Relaxed surfaces of Cu2RhIrRe2S8 (I-42m)

Miller indices refer to the conventional cell with roughly a = 9.8 Å, c = 19.6 Å. A slab's termination, or an adsorbate's site, needn't be the most stable one. Unless it was free, the lattice is the bulk crystal's, which may come from another functional.

A (001) slab (16 Cu, 8 Ir, 16 Re, 8 Rh and 64 S atoms), relaxed in r2SCAN with the first 56 atoms held:
112
Lattice="9.7614 0 0 0 9.7614 0 0 0 32.69" pbc="T T F"
S 6.155 1.28 12.024
S 8.481 3.606 12.024
S 1.28 6.155 12.024
S 3.606 8.481 12.024
Ir 8.526 1.235 12.187
Rh 6.107 3.654 12.172
Rh 3.654 6.107 12.172
Ir 1.235 8.526 12.187
S 1.098 1.098 12.445
S 3.773 3.773 12.432
S 5.988 5.988 12.432
S 8.663 8.663 12.445
Cu 4.881 0 13.483
Cu 0 4.881 13.483
S 8.654 1.108 14.533
S 5.979 3.783 14.52
S 3.783 5.979 14.52
S 1.108 8.654 14.533
Rh 1.227 1.227 14.794
Ir 3.645 3.645 14.779
Ir 6.116 6.116 14.779
Rh 8.535 8.535 14.794
S 3.6 1.275 14.942
S 1.275 3.6 14.942
S 8.487 6.161 14.942
S 6.161 8.487 14.942
Cu 7.315 2.446 15.622
Cu 2.446 7.315 15.622
S 6.145 1.27 17.068
S 8.491 3.617 17.068
S 1.27 6.145 17.068
S 3.617 8.491 17.068
S 1.361 1.361 17.187
S 3.523 3.523 17.165
S 6.239 6.239 17.165
S 8.4 8.4 17.187
Re 3.868 1.008 17.406
Re 1.008 3.868 17.406
Re 8.754 5.893 17.406
Re 5.893 8.754 17.406
Cu 0 0 18.387
Cu 4.881 4.881 18.387
Re 5.893 1.008 19.368
Re 8.754 3.868 19.368
Re 1.008 5.893 19.368
Re 3.868 8.754 19.368
S 8.4 1.361 19.587
S 6.239 3.523 19.609
S 3.523 6.239 19.609
S 1.361 8.4 19.587
S 3.617 1.27 19.706
S 1.27 3.617 19.706
S 8.491 6.145 19.706
S 6.145 8.491 19.706
Cu 2.446 2.446 21.152
Cu 7.315 7.315 21.152
S 6.113 1.235 7.198
S 8.526 3.649 7.198
S 1.235 6.113 7.198
S 3.649 8.526 7.198
S 1.425 1.425 7.36
S 3.451 3.451 7.358
S 6.31 6.31 7.358
S 8.336 8.336 7.36
Re 3.835 1.043 7.721
Re 1.043 3.835 7.721
Re 8.719 5.926 7.721
Re 5.926 8.719 7.721
Cu 4.881 4.881 8.445
Cu 0 0 8.461
Re 5.906 1.032 9.571
Re 8.73 3.856 9.571
Re 1.032 5.906 9.571
Re 3.856 8.73 9.571
S 6.235 3.527 9.749
S 3.527 6.235 9.749
S 8.404 1.358 9.773
S 1.358 8.404 9.773
S 3.625 1.248 9.947
S 1.248 3.625 9.947
S 8.514 6.137 9.947
S 6.137 8.514 9.947
Cu 2.434 2.434 11.36
Cu 7.327 7.327 11.36
S 6.163 1.283 21.828
S 8.479 3.599 21.828
S 1.283 6.163 21.828
S 3.599 8.479 21.828
Rh 8.538 1.224 21.975
Ir 6.109 3.653 22
Ir 3.653 6.109 22
Rh 1.224 8.538 21.975
S 1.088 1.088 22.185
S 3.797 3.797 22.22
S 5.965 5.965 22.22
S 8.674 8.674 22.185
Cu 4.881 0 23.268
Cu 0 4.881 23.268
S 8.704 1.058 24.409
Ir 1.283 1.283 24.407
S 5.955 3.806 24.419
S 3.806 5.955 24.419
Ir 8.479 8.479 24.407
S 1.058 8.704 24.409
Rh 3.616 3.616 24.464
Rh 6.146 6.146 24.464
S 3.575 1.314 24.556
S 1.314 3.575 24.556
S 8.447 6.186 24.556
S 6.186 8.447 24.556
Cu 7.332 2.43 25.106
Cu 2.43 7.332 25.106

A (100) slab (24 Cu, 12 Ir, 24 Re, 12 Rh and 96 S atoms), relaxed in r2SCAN:
168
Lattice="9.7614 0 0 0 19.6161 0 0 0 29.1741" pbc="T T F"
Cu 2.651 2.51 7.731
Cu 7.11 17.106 7.731
S 1.24 1.158 8.393
S 3.952 3.952 8.441
S 5.809 15.664 8.441
S 8.522 18.458 8.393
S 6.439 1.307 8.479
S 8.598 3.395 8.511
Rh 6.272 3.688 8.534
S 6.04 6.092 8.493
Ir 3.621 6.283 8.533
S 1.262 6.474 8.456
S 8.471 8.544 8.456
S 3.333 8.593 8.467
S 6.428 11.023 8.467
S 1.29 11.072 8.456
S 8.499 13.142 8.456
Ir 6.14 13.333 8.533
S 3.722 13.524 8.493
Rh 3.489 15.928 8.534
S 1.163 16.221 8.511
S 3.322 18.309 8.479
Re 8.749 1.085 8.93
Re 0.986 8.802 8.922
Re 8.776 10.814 8.922
Re 1.012 18.531 8.93
Cu 4.881 0 9.567
Cu 4.881 9.808 9.616
Cu 0.059 4.941 9.699
Cu 9.702 14.675 9.699
S 3.803 5.946 10.745
S 5.958 13.67 10.745
Re 1.076 0.991 10.795
S 6.03 3.899 10.759
Re 8.715 8.817 10.807
Re 1.047 10.799 10.807
S 3.732 15.717 10.759
Re 8.685 18.625 10.795
Rh 3.725 3.617 10.872
Ir 6.091 6.204 10.92
Ir 3.67 13.412 10.92
Rh 6.037 15.999 10.872
S 3.554 1.201 11.049
S 1.345 3.453 10.958
S 8.47 6.356 10.993
S 1.292 13.26 10.993
S 8.416 16.163 10.958
S 6.208 18.415 11.049
S 8.566 1.313 11.148
S 1.225 8.5 11.123
S 6.221 8.595 11.076
S 3.541 11.021 11.076
S 8.536 11.116 11.123
S 1.196 18.303 11.148
Cu 2.476 7 12.131
Cu 7.286 12.616 12.131
Cu 7.314 2.807 12.156
Cu 2.447 16.809 12.156
S 1.385 1.231 13.261
S 6.147 1.327 13.32
S 3.622 3.458 13.259
Ir 1.254 3.612 13.345
S 6.162 6.352 13.301
S 3.626 8.484 13.309
S 8.382 8.59 13.278
S 1.38 11.027 13.278
S 6.136 11.132 13.309
S 3.599 13.264 13.301
Ir 8.507 16.004 13.345
S 6.139 16.158 13.259
S 3.615 18.289 13.32
S 8.376 18.385 13.261
Rh 8.531 6.208 13.367
Rh 1.23 13.408 13.367
S 8.673 3.869 13.498
S 1.115 5.95 13.474
S 8.646 13.666 13.474
S 1.089 15.747 13.498
Re 3.874 0.977 13.573
Re 5.895 8.831 13.584
Re 3.866 10.785 13.584
Re 5.888 18.639 13.573
Cu 0 0 14.587
Cu 4.881 4.902 14.587
Cu 0 9.808 14.587
Cu 4.881 14.714 14.587
Re 5.888 0.977 15.601
Re 3.866 8.831 15.59
Re 5.895 10.785 15.59
Re 3.874 18.639 15.601
S 1.089 3.869 15.676
S 8.646 5.95 15.7
S 1.115 13.666 15.7
S 8.673 15.747 15.676
Ir 8.507 3.612 15.829
Rh 1.23 6.208 15.807
Rh 8.531 13.408 15.807
Ir 1.254 16.004 15.829
S 8.376 1.231 15.913
S 3.615 1.327 15.854
S 6.139 3.458 15.915
S 3.599 6.352 15.873
S 6.136 8.484 15.865
S 1.38 8.59 15.896
S 8.382 11.027 15.896
S 3.626 11.132 15.865
S 6.162 13.264 15.873
S 3.622 16.158 15.915
S 6.147 18.289 15.854
S 1.385 18.385 15.913
Cu 2.447 2.807 17.019
Cu 7.286 7 17.043
Cu 2.476 12.616 17.043
Cu 7.314 16.809 17.019
S 1.196 1.313 18.026
S 8.566 18.303 18.026
S 6.208 1.201 18.125
S 8.536 8.5 18.051
S 3.541 8.595 18.098
S 6.221 11.021 18.098
S 1.225 11.116 18.051
S 3.554 18.415 18.125
S 8.416 3.453 18.216
S 1.292 6.356 18.181
S 8.47 13.26 18.181
S 1.345 16.163 18.216
Rh 6.037 3.617 18.302
Ir 3.67 6.204 18.254
Ir 6.091 13.412 18.254
Rh 3.725 15.999 18.302
Re 8.685 0.991 18.379
S 3.732 3.899 18.415
S 5.958 5.946 18.429
Re 1.047 8.817 18.367
Re 8.715 10.799 18.367
S 3.803 13.67 18.429
S 6.03 15.717 18.415
Re 1.076 18.625 18.379
Cu 9.702 4.941 19.475
Cu 0.059 14.675 19.475
Cu 4.881 0 19.607
Cu 4.881 9.808 19.558
Re 1.012 1.085 20.244
Re 8.749 18.531 20.244
Re 8.776 8.802 20.253
Re 0.986 10.814 20.253
Rh 3.489 3.688 20.64
Ir 6.14 6.283 20.641
Ir 3.621 13.333 20.641
Rh 6.272 15.928 20.64
S 3.322 1.307 20.696
S 1.163 3.395 20.663
S 5.809 3.952 20.733
S 3.722 6.092 20.681
S 8.499 6.474 20.718
S 1.29 8.544 20.718
S 6.428 8.593 20.707
S 3.333 11.023 20.707
S 8.471 11.072 20.718
S 1.262 13.142 20.718
S 6.04 13.524 20.681
S 3.952 15.664 20.733
S 8.598 16.221 20.663
S 6.439 18.309 20.696
S 8.522 1.158 20.782
S 1.24 18.458 20.782
Cu 7.11 2.51 21.443
Cu 2.651 17.106 21.443

A (110) slab (16 Cu, 8 Ir, 16 Re, 8 Rh and 64 S atoms), relaxed in r2SCAN with the first 54 atoms held:
112
Lattice="11.9933 0 0 -4.0485 11.2894 0 0 0 26.7718" pbc="T T F"
S 11.012 0.69 10.684
S 2.973 6.348 10.689
Rh 9.055 2.068 10.875
Ir 1.022 7.721 10.862
S 4.801 0.837 10.965
S 0.91 3.585 10.95
S 8.778 6.488 10.965
S -0.897 9.072 11.043
S 4.877 9.222 10.95
S 7.134 3.419 11.057
Cu 0 0 12.609
S 2.089 0.884 12.609
S 7.94 0.937 12.609
Ir 5.917 2.139 12.609
S 3.866 3.371 12.609
S 9.744 3.499 12.609
Cu -0.27 4.421 12.609
Ir 7.928 4.997 12.609
Cu 3.972 5.645 12.609
S 6.077 6.512 12.609
S -0.083 6.6 12.609
Rh -2.108 7.803 12.609
S 7.818 9.025 12.609
S 1.704 9.14 12.609
Cu 3.693 10.051 12.609
Rh -0.112 10.64 12.609
S 7.134 3.419 14.162
S -0.897 9.072 14.176
S 4.801 0.837 14.254
Rh 9.055 2.068 14.344
S 0.91 3.585 14.268
S 8.778 6.488 14.254
S 4.877 9.222 14.268
Ir 1.022 7.721 14.357
S 11.012 0.69 14.535
S 2.973 6.348 14.53
Re 2.786 2.255 14.632
Re 6.763 7.905 14.632
Cu 5.997 0 16.061
S 2.033 0.598 16.065
S 8.23 0.638 16.057
Re 0.362 2.219 16.057
S 10.123 3.327 16.057
S 4.096 3.529 16.056
Cu 6.234 4.053 16.052
Re 2.006 4.555 16.064
Cu -2.024 5.645 16.061
S 6.006 6.242 16.056
S 0.209 6.282 16.065
Re 4.334 7.863 16.064
S 2.102 8.972 16.065
S 8.069 9.174 16.065
Cu -1.787 9.698 16.069
Re 5.979 10.2 16.057
S 3.877 1.477 6.216
S 7.864 7.141 6.216
S 7.217 3.361 7.102
S -0.756 8.972 7.144
S 0.984 3.526 7.302
S 4.957 9.173 7.302
Ir 8.964 2.132 7.628
S 2.999 6.33 7.641
Rh 1.014 7.726 7.567
S 10.954 0.731 7.655
Re 2.795 2.253 7.847
Re 6.768 7.898 7.847
Cu 6.345 3.975 9.022
Cu -1.665 9.612 9.011
S 8.251 0.626 9.144
S 10.141 3.312 9.144
S 0.234 6.287 9.134
S 2.106 8.947 9.134
S 2.051 0.572 9.16
Re 0.359 2.204 9.168
S 4.126 3.514 9.167
Re 2.025 4.566 9.162
S 6.03 6.219 9.167
Re 4.33 7.842 9.162
S 8.099 9.165 9.16
Re 5.992 10.208 9.168
Cu -1.864 5.54 9.472
Cu 2.101 11.173 9.472
Re 2.778 2.261 10.626
Re 6.754 7.911 10.626
Re 2.788 2.267 17.47
Re 6.752 7.9 17.47
S 10.986 0.709 17.567
S 2.98 6.343 17.569
S 4.818 0.84 17.809
Ir 9.035 2.082 17.838
S 8.781 6.471 17.809
S 0.909 3.578 17.894
Rh 1.031 7.715 17.864
S -0.835 9.028 17.932
S 4.884 9.226 17.894
S 7.156 3.404 17.963
Cu 4.345 5.383 19.002
Cu -3.695 11.04 19.011
Cu -0.479 4.568 19.205
Ir -2.107 7.793 19.226
Cu 3.484 10.198 19.205
Ir -0.102 10.642 19.226
Rh 5.891 2.134 19.276
Rh 7.925 5.024 19.276
S 2.174 0.838 19.392
S 3.889 3.329 19.393
S 6.124 6.505 19.393
S 7.89 8.96 19.392
S 7.879 0.982 19.596
S 9.68 3.541 19.596
S -0.139 6.634 19.642
S 1.653 9.181 19.642

A (101) slab (16 Cu, 8 Ir, 16 Re, 8 Rh and 64 S atoms), relaxed in r2SCAN with the first 56 atoms held:
112
Lattice="9.7614 0 0 -4.8807 10.9553 0 0 0 31.5667" pbc="T T F"
Cu 4.881 0.042 11.63
S 3.617 3.817 12.089
S -1.361 3.964 12.061
S 1.275 9.12 12.126
Ir 3.645 9.286 12.158
S -3.783 9.579 12.15
Re 5.893 4.003 12.475
Cu -2.446 7.997 12.856
S 8.654 0.489 13.089
S 1.361 6.113 13.13
Rh 1.227 0.669 13.312
Re 3.868 5.759 13.349
S 6.145 6.179 13.265
S 3.6 0.78 13.421
Cu 0 4.432 13.814
S 3.6 8.084 14.208
Re 3.868 3.105 14.279
Rh 1.227 8.196 14.317
S 6.145 2.685 14.364
S 1.361 2.752 14.499
S -1.108 8.376 14.539
Cu 7.315 0.867 14.773
Re 5.893 4.861 15.153
S 3.617 5.047 15.539
S 1.098 10.241 15.478
Ir -1.235 10.533 15.471
S -3.606 10.7 15.503
S -1.361 4.9 15.568
Cu 4.881 8.823 15.999
S 3.523 1.769 16.424
S 8.491 1.64 16.465
S 6.161 6.948 16.49
Rh -1.227 7.103 16.513
S 1.108 7.389 16.523
Re 1.008 1.831 16.84
Cu 2.446 5.818 17.236
S -1.098 9.262 17.444
S 6.239 3.957 17.512
S 1.27 4.002 17.64
Re -1.008 3.587 17.714
Ir 1.235 9.433 17.683
S 3.606 9.559 17.796
Cu 4.881 2.258 18.184
S -1.275 5.912 18.572
S 1.27 0.514 18.728
Re 8.754 0.928 18.653
Ir 6.116 6.038 18.685
S 6.239 0.559 18.855
S 3.783 6.209 18.923
Cu -2.434 9.653 19.132
Re 1.008 2.685 19.527
S 5.988 8.082 19.845
S 3.523 2.747 19.944
S -1.27 2.875 19.903
Rh 3.654 8.368 19.854
S 1.28 8.523 19.878
S 6.022 0.853 7.628
S 3.132 5.993 7.601
S 1.426 0.273 7.671
S -1.14 6.046 7.702
Rh 3.723 0.516 7.849
Cu 0.181 1.918 8.08
Re 1.093 6.234 8.346
S 3.81 2.629 8.612
Cu 2.292 10.333 8.661
S -3.342 8.235 8.843
S 1.262 8.404 8.929
Ir 6.057 2.775 8.98
S -1.338 3.018 9.055
Re -1.02 7.914 9.131
Cu 4.842 6.624 9.301
S -1.253 10.265 9.768
Ir -3.584 10.322 9.909
Re -1.026 5.275 9.961
S 1.244 4.825 10.087
S 6.2 4.902 10.087
S 3.82 10.511 10.159
Cu 2.5 2.99 10.321
Re 1.034 7.038 10.879
S 1.116 1.453 11.079
Rh 8.509 1.751 11.105
S 6.158 1.925 11.095
S 3.535 7.097 11.189
S -1.246 7.195 11.244
Cu 0.02 6.657 20.316
S -1.226 10.469 20.73
S 3.528 10.563 20.804
S 1.28 4.76 20.887
Ir 3.611 4.93 20.902
S 5.982 5.183 20.886
Re 1.031 10.634 21.18
S 1.344 1.758 21.843
Cu 7.41 3.768 21.917
S 3.779 7.1 21.887
Re 3.798 1.434 22.039
S 6.099 1.864 22.065
Rh 6.184 7.237 22.089
S -1.222 7.376 22.105
Cu -4.578 10.768 22.252
Re -1.084 9.713 22.83
S 3.524 3.715 22.971
Rh 1.134 3.826 23.014
S 1.214 9.314 23.148
Cu 2.116 7.265 23.286
S -3.343 9.253 23.26
Ir -1.165 5.479 23.588
S -0.999 3.271 23.686
Re 5.695 0.495 23.827
S 6.554 6.078 24.073
S 3.468 0.615 24.235
S 0.992 5.751 24.349
S 6.855 0.969 25.525
